Relaxed point defects in MgSe (Fm-3m)

Each is one defect in a periodic cell, named by the atoms that it adds and removes. Nearby atoms may have rearranged, and its site needn't be the most stable one. Unless it was free, the lattice is the bulk crystal's, which may come from another functional.

Li in place of one Mg atom (LiMg26Se27, charge +1), relaxed in r2SCAN:
54
Lattice="-8.2086 0 8.2086 0 8.2086 8.2086 -8.2086 8.2086 0" pbc="T T T"
Mg -2.74 2.733 0.013
Li -0.298 0.028 0.301
Mg -0.011 2.732 2.741
Mg -5.465 2.773 2.697
Se -2.739 2.765 2.741
Mg -8.219 5.479 2.739
Se -5.479 5.557 2.671
Mg -10.902 8.21 2.697
Se -8.208 8.211 2.803
Mg -5.537 8.209 2.931
Mg -5.211 0 5.21
Se -5.413 2.803 5.406
Mg -8.21 8.209 5.424
Mg -2.699 2.77 5.465
Mg -10.906 5.44 5.466
Se -8.198 5.472 5.464
Mg -5.455 5.475 5.454
Se -2.671 5.554 5.482
Se -10.881 8.21 5.467
Se -5.516 8.21 5.518
Mg -2.927 8.21 5.542
Se -8.196 10.949 5.465
Mg -8.142 2.793 5.564
Mg -8.139 13.623 5.57
Se -14.205 8.215 7.725
Mg -5.568 2.797 8.137
Se -8.138 8.21 8.141
Mg -5.565 13.627 8.142
Mg -8.217 5.483 8.22
Se -5.462 5.47 8.196
Se -11.027 5.579 8.196
Mg -10.72 8.209 8.177
Mg -5.42 8.212 8.21
Se -2.802 8.21 8.212
Se -11.028 10.841 8.193
Mg -8.217 10.938 8.22
Se -5.461 10.949 8.198
Mg -10.944 13.691 8.221
Se -8.268 2.877 8.266
Se -8.263 13.541 8.269
Mg -8.172 8.211 10.729
Mg -10.939 5.48 10.942
Se -10.942 8.21 10.949
Se -5.465 8.21 10.882
Se -13.689 10.862 10.878
Mg -10.939 10.94 10.941
Mg -13.673 13.649 10.907
Se -10.948 13.655 10.949
Se -8.193 5.575 11.029
Se -8.194 10.844 11.028
Se -13.617 13.616 13.62
Mg -13.663 10.944 13.663
Se -10.88 10.864 13.691
Se -7.736 8.203 14.208

Li in place of one Mg atom (LiMg63Se64, charge -1), relaxed in r2SCAN:
128
Lattice="-10.9448 0 10.9448 0 10.9448 10.9448 -10.9448 10.9448 0" pbc="T T T"
Li -0.001 0.007 0.005
Mg -2.706 2.706 0
Mg -5.472 5.473 0
Mg -8.24 8.24 -0.001
Mg -2.706 0 2.706
Se -2.74 2.74 2.74
Mg 0 2.706 2.706
Se -5.473 5.473 2.741
Mg -10.945 8.239 2.705
Se -8.205 8.205 2.739
Mg -8.239 10.945 2.705
Se -10.946 10.945 2.787
Mg -5.472 0 5.472
Se -5.472 2.742 5.472
Mg -10.945 5.473 5.472
Se -8.204 5.473 5.472
Mg -5.472 5.473 5.472
Se -2.741 5.473 5.472
Mg 0 5.473 5.473
Mg -13.677 8.212 5.468
Se -10.945 8.2 5.474
Mg -8.212 8.212 5.468
Se -5.472 8.205 5.472
Se -13.69 10.945 5.473
Mg -10.945 10.945 5.452
Se -8.199 10.945 5.474
Mg -5.472 10.945 5.472
Mg -13.678 13.678 5.468
Se -10.945 13.69 5.473
Mg -8.212 13.677 5.468
Mg -8.239 0 8.239
Mg -10.945 2.706 8.239
Se -8.205 2.74 8.205
Mg -13.677 5.468 8.212
Se -10.945 5.474 8.199
Mg -8.212 5.468 8.212
Se -5.472 5.473 8.204
Mg -16.421 8.212 8.212
Se -13.682 8.207 8.207
Mg -10.945 8.204 8.204
Se -8.207 8.208 8.207
Mg -5.468 8.213 8.212
Se -2.739 8.205 8.205
Mg 0.001 8.24 8.24
Se -16.416 10.945 8.2
Mg -13.686 10.945 8.203
Se -10.946 10.945 8.21
Mg -8.204 10.945 8.204
Se -5.474 10.945 8.199
Mg -2.705 10.945 8.24
Mg -16.421 13.678 8.212
Se -13.682 13.683 8.208
Mg -10.944 13.686 8.203
Se -8.207 13.683 8.207
Mg -5.468 13.677 8.212
Mg -13.677 16.422 8.212
Se -10.945 16.416 8.2
Mg -8.212 16.422 8.212
Mg -8.239 2.706 10.945
Se -10.945 2.787 10.945
Se -13.69 5.474 10.945
Mg -10.945 5.452 10.945
Se -8.2 5.474 10.945
Mg -5.472 5.473 10.945
Se -16.416 8.2 10.945
Mg -13.686 8.204 10.945
Se -10.945 8.21 10.945
Mg -8.203 8.204 10.945
Se -5.474 8.2 10.945
Mg -2.705 8.24 10.945
Se -19.102 10.946 10.944
Mg -16.438 10.945 10.945
Se -13.679 10.945 10.944
Mg -10.945 10.945 10.945
Se -8.21 10.945 10.946
Mg -5.452 10.945 10.944
Se -2.787 10.945 10.946
Se -16.416 13.69 10.945
Mg -13.686 13.687 10.945
Se -10.945 13.68 10.945
Mg -8.204 13.686 10.944
Se -5.473 13.69 10.945
Se -13.69 16.416 10.945
Mg -10.945 16.438 10.945
Se -8.199 16.416 10.945
Se -10.945 19.103 10.945
Mg -13.678 5.469 13.678
Se -10.945 5.474 13.69
Mg -8.212 5.468 13.677
Mg -16.422 8.213 13.677
Se -13.682 8.208 13.682
Mg -10.945 8.204 13.686
Se -8.207 8.207 13.682
Mg -5.468 8.212 13.677
Se -16.416 10.945 13.69
Mg -13.686 10.945 13.686
Se -10.944 10.945 13.679
Mg -8.203 10.945 13.686
Se -5.474 10.945 13.69
Se -19.15 13.685 13.685
Mg -16.421 13.677 13.677
Se -13.682 13.683 13.683
Mg -10.945 13.686 13.686
Se -8.208 13.683 13.682
Mg -5.468 13.678 13.678
Se -16.417 16.417 13.686
Mg -13.677 16.422 13.678
Se -10.945 16.416 13.69
Mg -8.212 16.422 13.677
Se -13.685 19.15 13.685
Mg -13.677 8.213 16.422
Se -10.945 8.2 16.416
Mg -8.212 8.212 16.421
Se -13.69 10.945 16.416
Mg -10.945 10.945 16.438
Se -8.2 10.945 16.416
Se -16.417 13.684 16.417
Mg -13.677 13.677 16.422
Se -10.945 13.691 16.416
Mg -8.212 13.678 16.421
Se -19.149 16.417 16.417
Mg -16.417 16.416 16.417
Se -13.685 16.417 16.418
Se -16.417 19.148 16.417
Se -10.944 10.945 19.102
Se -16.417 16.417 19.149
Se -19.15 19.15 19.15
Se -13.684 13.685 19.15

Tl in place of one Mg atom (Mg26Se27Tl, charge +1), relaxed in r2SCAN:
54
Lattice="-8.2086 0 8.2086 0 8.2086 8.2086 -8.2086 8.2086 0" pbc="T T T"
Mg -5.44 5.441 0.005
Mg -5.462 2.734 2.738
Se -2.72 2.719 2.719
Se -5.465 5.464 2.737
Mg -2.732 5.464 2.731
Mg -8.196 5.441 2.762
Se -8.175 8.205 2.785
Mg -0.005 5.442 5.439
Se -5.484 2.72 5.48
Mg -2.742 2.737 5.46
Se -8.208 5.482 5.476
Mg -5.47 5.465 5.469
Se -2.734 5.468 5.466
Se -10.939 8.209 5.471
Mg -8.213 8.21 5.521
Se -5.482 8.208 5.479
Se -8.208 10.936 5.475
Se -8.21 2.794 8.2
Mg -2.764 5.443 8.196
Se -10.935 5.482 8.202
Mg -8.206 5.524 8.205
Se -5.477 5.481 8.205
Se -13.622 8.205 8.236
Mg -10.89 8.21 8.197
Se -8.207 8.208 8.204
Mg -5.523 8.208 8.21
Se -2.791 8.212 8.172
Se -10.936 10.936 8.202
Mg -8.207 10.894 8.203
Se -5.478 10.935 8.205
Mg -13.65 10.975 8.211
Se -8.203 13.622 8.208
Se -8.204 5.482 10.933
Se -10.931 8.209 10.928
Mg -8.2 8.208 10.886
Se -5.475 8.208 10.937
Se -13.679 10.948 10.941
Se -8.205 10.934 10.933
Mg -10.943 10.953 10.938
Mg -13.671 13.68 10.947
Se -10.929 13.698 10.926
Mg -13.644 8.206 10.975
Mg -2.761 8.208 10.966
Mg -16.407 10.976 10.97
Mg -10.978 8.21 13.642
Se -8.238 8.212 13.621
Mg -8.217 10.977 13.647
Mg -5.444 8.208 13.651
Mg -13.68 10.952 13.676
Se -10.947 10.952 13.671
Se -13.692 13.696 13.689
Mg -10.95 13.682 13.669
Tl -8.207 8.208 16.414
Mg -10.974 10.976 16.402

Tl in place of one Mg atom (Mg63Se64Tl, charge -1), loosely relaxed in r2SCAN:
128
Lattice="-10.9448 0 10.9448 0 10.9448 10.9448 -10.9448 10.9448 0" pbc="T T T"
Mg -2.726 2.726 0.002
Mg -5.472 5.473 0
Mg -2.727 0.001 2.727
Mg -5.473 2.736 2.736
Se -2.739 2.74 2.739
Mg -0.002 2.726 2.726
Mg -8.211 5.475 2.734
Se -5.473 5.474 2.742
Mg -2.736 5.474 2.736
Mg -10.947 8.22 2.725
Se -8.21 8.21 2.735
Se -10.948 10.946 2.961
Mg -5.472 0.001 5.472
Mg -8.209 2.736 5.472
Se -5.473 2.744 5.472
Mg -2.736 2.736 5.473
Mg -10.945 5.473 5.472
Se -8.203 5.474 5.472
Mg -5.473 5.474 5.472
Se -2.743 5.474 5.473
Mg 0 5.473 5.472
Mg -13.681 8.21 5.473
Se -10.946 8.191 5.482
Mg -8.211 8.211 5.471
Se -5.473 8.205 5.472
Mg -2.735 8.211 5.474
Se -13.701 10.946 5.482
Se -8.192 10.946 5.479
Mg -5.473 10.946 5.473
Se -10.945 13.7 5.482
Mg -8.21 13.68 5.471
Mg -10.947 10.946 5.552
Mg -8.219 0.001 8.219
Mg -10.943 2.725 8.219
Se -8.207 2.74 8.206
Mg -5.473 2.736 8.209
Mg -13.68 5.472 8.211
Se -10.945 5.481 8.191
Mg -8.209 5.474 8.209
Se -5.472 5.474 8.202
Mg -2.735 5.475 8.211
Mg -16.417 8.21 8.209
Se -13.678 8.211 8.211
Mg -10.944 8.194 8.194
Se -8.211 8.213 8.211
Mg -5.472 8.211 8.21
Se -2.737 8.21 8.21
Se -16.408 10.945 8.188
Mg -13.696 10.946 8.194
Se -10.944 10.945 8.225
Mg -8.193 10.945 8.192
Se -5.481 10.946 8.191
Mg -2.724 10.945 8.221
Se -13.679 13.68 8.211
Mg -10.945 13.697 8.194
Se -8.211 13.678 8.211
Mg -5.471 13.68 8.211
Se -10.945 16.41 8.19
Mg -8.209 16.417 8.209
Tl -10.942 0 10.943
Mg -8.219 2.725 10.943
Se -10.944 2.963 10.945
Se -13.699 5.481 10.945
Se -8.191 5.48 10.944
Mg -5.472 5.473 10.945
Mg -10.945 5.554 10.945
Mg -19.164 8.222 10.943
Se -16.408 8.19 10.944
Mg -13.696 8.194 10.945
Se -10.945 8.226 10.944
Mg -8.194 8.193 10.944
Se -5.482 8.191 10.945
Mg -2.726 8.22 10.947
Se -18.932 10.946 10.942
Mg -16.342 10.946 10.943
Se -13.669 10.945 10.946
Mg -10.946 10.946 10.946
Se -8.225 10.946 10.944
Mg -5.55 10.945 10.947
Se -2.958 10.945 10.947
Se -16.407 13.701 10.944
Mg -13.695 13.697 10.945
Se -10.944 13.666 10.945
Mg -8.194 13.698 10.944
Se -5.482 13.7 10.945
Mg -10.945 16.338 10.945
Se -13.7 16.409 10.946
Se -8.191 16.411 10.944
Se -10.945 18.928 10.944
Se -10.946 5.482 13.7
Mg -8.211 5.472 13.679
Mg -16.419 8.211 13.679
Se -13.679 8.213 13.679
Mg -10.945 8.194 13.695
Se -8.211 8.211 13.679
Mg -5.473 8.21 13.68
Mg -19.165 10.946 13.668
Se -16.408 10.946 13.699
Mg -13.696 10.946 13.697
Se -10.946 10.945 13.666
Mg -8.194 10.945 13.696
Se -5.483 10.946 13.701
Se -19.154 13.682 13.681
Mg -16.419 13.68 13.679
Se -13.679 13.679 13.679
Mg -10.945 13.696 13.695
Se -8.211 13.68 13.679
Se -16.418 16.418 13.687
Mg -13.681 16.418 13.681
Se -10.946 16.409 13.699
Se -13.684 19.152 13.684
Mg -10.943 10.945 16.338
Se -10.945 8.19 16.408
Mg -8.209 8.21 16.417
Se -13.699 10.946 16.409
Se -8.189 10.946 16.409
Se -16.417 13.686 16.418
Mg -13.679 13.68 16.419
Se -10.945 13.7 16.408
Se -19.148 16.417 16.417
Mg -16.417 16.417 16.417
Se -13.687 16.417 16.418
Se -16.417 19.147 16.417
Se -10.942 10.945 18.928
Se -16.417 16.417 19.148
Mg -10.944 8.221 19.164
Se -13.681 13.681 19.155
Se -19.151 19.151 19.151

Tl in place of one Mg atom (Mg63Se64Tl, atomic moments summing to 0.7 μB), relaxed in r2SCAN:
128
Lattice="-10.9448 0 10.9448 0 10.9448 10.9448 -10.9448 10.9448 0" pbc="T T T"
Tl 0 0 0
Mg -2.752 2.752 -0.002
Mg -5.473 5.473 0
Mg -8.193 8.194 0.001
Mg -2.75 0.001 2.75
Mg -5.473 2.737 2.736
Se -2.733 2.734 2.732
Mg -8.207 5.472 2.737
Se -5.471 5.472 2.74
Se -8.212 8.212 2.733
Mg -5.47 8.208 2.737
Mg 0.001 2.752 2.751
Mg -10.944 8.194 2.752
Mg -8.192 10.945 2.753
Se -10.939 10.945 2.893
Mg -5.473 0 5.472
Mg -8.208 2.737 5.471
Se -5.473 2.74 5.472
Mg -2.737 2.737 5.472
Mg -10.945 5.473 5.472
Se -8.205 5.472 5.473
Mg -5.472 5.472 5.472
Se -2.74 5.472 5.471
Mg 0 5.473 5.472
Mg -13.681 8.209 5.473
Se -10.945 8.2 5.48
Mg -8.208 8.208 5.474
Se -5.472 8.205 5.473
Mg -2.737 8.209 5.47
Se -13.691 10.945 5.478
Mg -10.946 10.945 5.549
Se -8.2 10.945 5.48
Mg -5.473 10.945 5.472
Se -10.945 13.691 5.479
Mg -8.208 13.682 5.474
Mg -8.195 0.001 8.195
Se -8.213 2.733 8.212
Mg -5.472 2.737 8.208
Mg -10.946 2.753 8.193
Mg -13.683 5.474 8.207
Se -10.946 5.481 8.198
Mg -8.21 5.475 8.209
Se -5.474 5.472 8.205
Mg -2.738 5.472 8.207
Mg -16.417 8.209 8.208
Se -13.68 8.21 8.21
Mg -10.946 8.202 8.201
Se -8.211 8.211 8.21
Mg -5.475 8.209 8.208
Se -2.733 8.213 8.211
Mg -0.001 8.193 8.194
Se -16.411 10.945 8.198
Mg -13.689 10.945 8.201
Se -10.944 10.945 8.226
Mg -8.202 10.945 8.201
Se -5.481 10.945 8.198
Mg -2.754 10.946 8.193
Se -13.681 13.68 8.209
Mg -10.946 13.689 8.201
Se -8.211 13.68 8.21
Mg -5.475 13.682 8.208
Se -10.946 16.41 8.198
Mg -8.21 16.416 8.209
Mg -8.194 2.752 10.945
Se -10.946 2.893 10.944
Se -13.691 5.48 10.944
Mg -10.945 5.55 10.944
Se -8.199 5.48 10.945
Mg -5.473 5.473 10.945
Se -16.41 8.199 10.945
Mg -13.689 8.202 10.944
Se -10.945 8.226 10.945
Mg -8.202 8.202 10.945
Se -5.48 8.199 10.945
Mg -2.752 8.195 10.944
Mg -16.341 10.946 10.944
Se -13.664 10.945 10.946
Mg -10.945 10.945 10.944
Se -8.225 10.946 10.943
Mg -5.549 10.945 10.945
Se -2.892 10.946 10.939
Se -16.411 13.692 10.945
Mg -13.689 13.689 10.944
Se -10.945 13.664 10.945
Mg -8.202 13.689 10.945
Se -5.48 13.691 10.944
Mg -10.945 16.341 10.944
Se -13.691 16.411 10.944
Se -8.199 16.411 10.945
Se -10.944 18.997 10.945
Se -18.997 10.945 10.951
Mg -13.681 5.475 13.68
Se -10.944 5.48 13.691
Mg -8.207 5.474 13.682
Se -13.679 8.211 13.679
Mg -10.944 8.202 13.688
Se -8.21 8.21 13.68
Mg -5.473 8.208 13.681
Se -16.41 10.945 13.69
Mg -13.688 10.945 13.688
Se -10.946 10.946 13.663
Mg -8.202 10.945 13.689
Se -5.479 10.945 13.691
Se -19.157 13.678 13.677
Mg -16.415 13.682 13.681
Se -13.679 13.679 13.679
Mg -10.944 13.689 13.688
Se -8.21 13.68 13.679
Se -16.416 16.418 13.685
Mg -13.681 16.416 13.68
Se -10.944 16.411 13.691
Se -13.678 19.157 13.677
Mg -10.945 10.945 16.339
Se -10.945 8.2 16.41
Mg -8.208 8.208 16.416
Se -13.691 10.945 16.41
Se -8.199 10.945 16.411
Se -16.418 13.686 16.417
Mg -13.682 13.682 16.415
Se -10.945 13.691 16.41
Se -19.15 16.418 16.418
Mg -16.417 16.418 16.417
Se -13.685 16.418 16.416
Se -16.417 19.151 16.417
Se -10.951 10.946 18.996
Se -16.419 16.418 19.149
Se -13.678 13.678 19.156
Se -19.158 19.157 19.157

P in place of one Se atom (Mg27PSe26, charge +1, atomic moments summing to 1.1 μB), relaxed in r2SCAN:
54
Lattice="-8.2086 0 8.2086 0 8.2086 8.2086 -8.2086 8.2086 0" pbc="T T T"
Mg -2.745 2.739 0.009
Mg -2.746 0.025 2.739
Mg -5.47 2.739 2.735
Se -2.742 2.739 2.73
Se -5.469 5.425 2.737
Mg -2.742 5.455 2.737
Se -8.176 8.229 2.731
Mg -5.453 8.075 2.754
Mg -2.76 2.738 5.449
Se -8.174 10.948 5.437
Mg -5.468 0.024 5.464
Mg -8.196 2.739 5.463
Se -5.476 2.739 5.468
Mg -10.93 5.482 5.486
Se -8.203 5.488 5.458
Mg -5.469 5.456 5.467
Se -2.729 5.459 5.476
Se -10.945 8.222 5.47
Mg -8.207 8.21 5.475
Se -5.461 8.208 5.459
Mg -2.716 8.197 5.491
Se -8.237 2.742 8.18
Mg -5.542 2.76 8.194
Se -10.956 5.488 8.212
Mg -8.226 5.49 8.188
Se -5.481 5.478 8.221
Mg -2.734 5.477 8.205
Se -13.683 8.227 8.24
Mg -10.941 8.21 8.207
Se -8.211 8.227 8.204
Mg -5.472 8.23 8.213
Se -2.737 8.198 8.221
Mg -0.01 8.205 8.194
Se -10.975 10.947 8.242
Mg -8.18 10.949 8.23
Se -5.464 10.947 8.211
Se -8.205 13.673 8.209
Mg -5.472 13.662 8.215
Mg -8.233 2.759 10.875
Se -8.193 5.475 10.934
Mg -5.488 5.611 10.926
Mg -8.198 8.23 10.942
Se -5.471 8.261 10.943
P -13.679 10.948 10.944
Se -8.198 10.947 10.949
Se -10.974 13.666 10.95
Mg -8.195 13.661 10.941
Se -10.956 8.21 10.954
Mg -10.916 10.927 11.013
Se -13.673 13.667 13.648
Mg -8.208 5.477 13.681
Se -8.194 8.198 13.676
Mg -13.608 10.926 13.694
Se -10.913 10.945 13.708

P in place of one Se atom (Mg27PSe26, charge +3, atomic moments summing to 1.1 μB), loosely relaxed in r2SCAN:
54
Lattice="-8.2086 0 8.2086 0 8.2086 8.2086 -8.2086 8.2086 0" pbc="T T T"
Mg -0.373 2.422 2.733
Se -2.837 2.745 2.732
Se -5.522 5.409 2.724
Mg -8.195 5.453 2.741
Mg -2.936 5.452 2.728
Mg -5.466 7.963 2.73
Se -8.192 8.137 2.742
Se -5.486 2.748 5.432
Se -2.687 5.449 5.394
Se -5.484 8.276 5.379
Mg -5.466 0.047 5.496
Mg -2.79 2.723 5.493
Se -8.187 5.45 5.466
Mg -10.895 5.478 5.51
Mg -5.445 5.481 5.46
Se -10.953 8.206 5.481
Mg -8.225 8.152 5.52
Mg -2.724 8.194 5.473
Se -8.226 10.881 5.496
Mg -8.17 13.637 5.576
Mg -5.49 10.964 5.657
Mg -5.502 2.772 8.023
Mg -8.16 5.429 8.112
Se -8.208 2.685 8.205
Mg -13.66 5.473 8.213
Se -5.422 5.5 8.186
Mg -2.686 5.478 8.165
Mg -10.932 8.2 8.199
Mg -5.452 8.249 8.173
Se -2.728 8.207 8.193
Mg -8.21 10.92 8.226
Se -5.474 10.949 8.248
Mg -2.767 10.93 8.172
Se -8.187 13.653 8.215
Mg -8.208 16.364 8.171
Se -10.882 5.454 8.276
Se -8.186 8.153 8.285
Se -13.678 8.264 8.283
Se -11.004 10.944 8.286
Mg -5.167 5.844 10.924
Se -10.932 8.199 10.943
Mg -2.74 8.207 10.942
Se -5.478 8.309 10.945
Mg -8.184 8.408 10.944
Mg -10.697 10.938 10.948
Mg -5.492 10.966 10.94
Se -10.883 13.655 10.944
Se -7.826 5.093 10.968
Se -8.143 10.991 10.951
P -14.427 11.682 10.979
Se -8.186 8.149 13.609
Se -10.995 10.95 13.601
Mg -8.215 10.919 13.677
Se -13.623 13.678 13.689

P in place of one Se atom (Mg27PSe26, atomic moments summing to 0.5 μB), relaxed in r2SCAN:
54
Lattice="-8.2086 0 8.2086 0 8.2086 8.2086 -8.2086 8.2086 0" pbc="T T T"
Mg -2.754 2.74 0.013
Mg -5.477 5.472 0.012
Se -2.75 2.739 2.73
Mg -8.196 5.474 2.731
Se -5.475 5.478 2.735
Mg -2.753 5.474 2.737
Se -8.219 8.212 2.725
Mg -2.764 2.739 5.448
Se -8.17 10.949 5.429
Mg -8.195 2.738 5.46
Se -5.478 2.739 5.464
Mg -10.94 5.485 5.481
Se -8.208 5.484 5.467
Mg -5.472 5.474 5.459
Se -2.732 5.458 5.477
Se -10.941 8.228 5.477
Mg -8.201 8.21 5.462
Se -5.467 8.209 5.481
Mg -2.732 8.201 5.478
Se -8.248 2.738 8.176
Mg -5.557 2.738 8.234
Se -10.95 5.483 8.211
Mg -8.219 5.484 8.2
Se -5.483 5.478 8.198
Mg -2.747 5.481 8.216
Se -13.692 8.208 8.199
Mg -10.956 8.207 8.216
Se -8.217 8.227 8.201
Mg -5.476 8.214 8.219
Se -2.74 8.205 8.21
Mg -0.01 8.2 8.199
Mg -8.184 10.948 8.229
Se -5.468 10.948 8.213
Se -8.218 13.667 8.2
Se -10.987 10.948 8.25
Mg -8.202 2.74 10.866
Se -8.22 5.476 10.936
Mg -8.197 8.213 10.942
Se -5.474 8.207 10.944
Mg -2.753 8.214 10.946
Mg -13.682 8.301 10.944
P -13.685 10.948 10.943
Se -8.203 10.949 10.95
Mg -5.476 10.947 10.942
Mg -13.686 13.594 10.945
Se -10.938 8.212 10.951
Mg -10.961 10.947 11.024
Se -10.938 13.683 10.953
Mg -8.201 5.479 13.671
Se -8.211 8.203 13.678
Mg -5.473 8.214 13.667
Mg -13.603 10.949 13.652
Se -10.911 10.947 13.714
Se -13.675 13.688 13.691

P in place of one Se atom (Mg27PSe26, charge +2, atomic moments summing to 0.5 μB), loosely relaxed in r2SCAN:
54
Lattice="-8.2086 0 8.2086 0 8.2086 8.2086 -8.2086 8.2086 0" pbc="T T T"
Mg -0.286 2.457 2.592
Se -2.797 2.738 2.731
Se -5.528 5.42 2.738
Mg -2.932 5.453 2.734
Mg -5.503 8.014 2.74
Se -8.212 8.144 2.717
Se -2.679 5.453 5.385
Se -5.483 8.272 5.389
Se -5.48 2.747 5.467
Mg -2.763 2.736 5.486
Mg -10.906 5.492 5.52
Se -8.195 5.479 5.473
Mg -5.447 5.484 5.498
Se -10.936 8.228 5.496
Mg -8.211 8.188 5.503
Mg -2.745 8.206 5.464
Mg -13.678 8.255 5.521
Se -8.194 10.899 5.475
Mg -8.146 13.633 5.536
Se -8.289 2.686 8.102
Mg -5.58 2.757 8.118
Mg -8.162 5.417 8.152
Mg -13.673 5.495 8.223
Se -5.431 5.47 8.198
Mg -2.719 5.474 8.171
Mg -10.946 8.215 8.213
Mg -5.471 8.225 8.182
Se -2.754 8.198 8.182
Mg -0.019 8.166 8.157
Mg -8.216 10.921 8.187
Se -5.477 10.944 8.217
Se -8.215 13.66 8.198
Se -10.884 5.471 8.294
Se -8.192 8.153 8.292
Se -13.702 8.281 8.301
Se -11.012 10.95 8.284
Se -10.953 8.215 10.944
Mg -2.737 8.209 10.943
Mg -8.188 8.401 10.943
Mg -5.467 10.937 10.943
Mg -10.76 10.977 10.94
Se -8.163 10.998 10.942
P -14.317 11.558 10.946
Se -10.884 13.683 10.949
Mg -8.218 13.69 10.943
Se -7.761 5.032 10.969
Se -5.471 8.273 10.953
Mg -13.406 13.965 11.063
Se -8.209 8.147 13.594
Se -11.017 10.961 13.585
Mg -8.23 10.931 13.664
Mg -13.69 11.041 13.765
Se -13.624 13.757 13.782
Mg -10.989 10.938 16.362

P in place of one Se atom (Mg64PSe63, charge -1), relaxed in r2SCAN:
128
Lattice="-10.9448 0 10.9448 0 10.9448 10.9448 -10.9448 10.9448 0" pbc="T T T"
Mg -2.726 2.736 0.009
Mg -8.208 8.218 0.009
Mg -2.727 0.009 2.736
Mg -5.456 2.736 2.737
Se -2.723 2.736 2.737
Mg -8.208 5.489 2.736
Se -5.469 5.476 2.736
Mg -2.727 5.463 2.736
Mg -10.935 8.218 2.736
Se -8.208 8.221 2.736
Mg -5.481 8.218 2.736
Se -10.962 10.927 2.736
Mg -8.208 2.736 5.489
Se -5.469 2.736 5.476
Mg -2.727 2.736 5.463
Mg -10.947 5.474 5.474
Se -8.208 5.476 5.476
Mg -5.47 5.475 5.475
Se -2.736 5.475 5.475
Se -10.947 8.208 5.475
Mg -8.208 8.218 5.463
Se -5.47 8.208 5.475
Mg -16.415 10.943 5.474
Se -13.681 10.942 5.475
Se -8.208 10.927 5.489
Mg -10.938 10.951 5.465
Se -10.962 13.681 5.49
Mg -8.208 0.009 8.218
Mg -10.936 2.736 8.218
Se -8.208 2.736 8.222
Mg -5.482 2.736 8.217
Se -10.947 5.475 8.208
Mg -8.208 5.463 8.218
Se -5.469 5.475 8.208
Se -13.681 8.207 8.209
Mg -10.942 8.208 8.209
Se -8.208 8.208 8.208
Mg -5.475 8.209 8.208
Se -2.736 8.21 8.208
Se -16.414 10.942 8.208
Mg -13.681 10.947 8.209
Se -10.947 10.942 8.209
Se -5.47 10.942 8.209
Mg -8.208 10.954 8.199
Se -13.681 13.681 8.209
Mg -10.935 13.681 8.2
Se -8.209 13.681 8.195
Mg -5.481 13.681 8.199
Mg -13.681 16.415 8.209
Se -10.947 16.42 8.209
Mg -8.208 16.408 8.199
Se -10.961 2.736 10.928
Mg -16.415 5.474 10.943
Se -13.681 5.475 10.942
Se -8.208 5.489 10.928
Se -16.414 8.208 10.942
Mg -13.681 8.208 10.948
Se -10.947 8.209 10.942
Se -5.469 8.209 10.942
Se -19.153 10.927 10.928
Se -13.681 10.942 10.942
Mg -10.947 10.943 10.943
Se -8.209 10.941 10.941
Mg -5.47 10.943 10.943
Se -2.736 10.942 10.942
Se -16.399 13.681 10.927
Se -10.948 13.681 10.941
Mg -8.209 13.681 10.929
Se -5.469 13.681 10.942
Se -13.681 16.42 10.942
Mg -10.947 16.419 10.943
Se -8.209 16.421 10.942
Mg -13.681 19.154 10.947
Se -10.947 19.153 10.942
Mg -10.938 5.465 10.952
Mg -8.208 8.199 10.954
Mg -21.883 10.952 10.952
Mg -16.424 10.951 10.952
Mg -13.69 13.681 10.954
Mg -16.424 16.41 10.951
Mg -19.152 13.681 11.104
Se -10.962 5.489 13.681
Se -13.681 8.208 13.681
Mg -10.935 8.199 13.681
Se -8.208 8.196 13.681
Mg -5.481 8.199 13.681
Se -16.4 10.927 13.681
Se -10.948 10.941 13.681
Mg -8.208 10.929 13.681
Se -5.469 10.941 13.681
Mg -13.69 10.954 13.681
Mg -19.153 11.104 13.681
Mg -21.73 13.681 13.683
P -19.153 13.681 13.681
Mg -16.577 13.681 13.68
Se -13.694 13.681 13.681
Mg -10.961 13.681 13.681
Se -8.208 13.681 13.681
Mg -19.153 16.257 13.681
Se -16.4 16.434 13.681
Mg -13.69 16.408 13.681
Se -10.948 16.42 13.681
Se -13.681 19.153 13.681
Mg -19.155 13.681 16.258
Mg -13.681 8.209 16.414
Se -10.947 8.209 16.42
Mg -8.208 8.199 16.408
Se -13.681 10.942 16.42
Mg -10.947 10.943 16.419
Se -8.208 10.941 16.421
Mg -16.424 10.951 16.41
Se -16.4 13.681 16.434
Mg -13.691 13.681 16.409
Se -10.948 13.681 16.42
Mg -21.883 16.41 16.411
Se -19.154 16.434 16.434
Mg -16.424 16.41 16.41
Se -13.681 16.42 16.42
Se -16.415 19.153 16.42
Mg -13.681 19.153 16.415
Mg -13.681 10.948 19.153
Se -10.947 10.942 19.153
Se -13.681 13.681 19.153
Se -16.415 16.42 19.154
Mg -13.681 16.414 19.154
Mg -21.887 19.154 19.153
Se -19.153 19.153 19.154
Mg -16.42 19.153 19.153
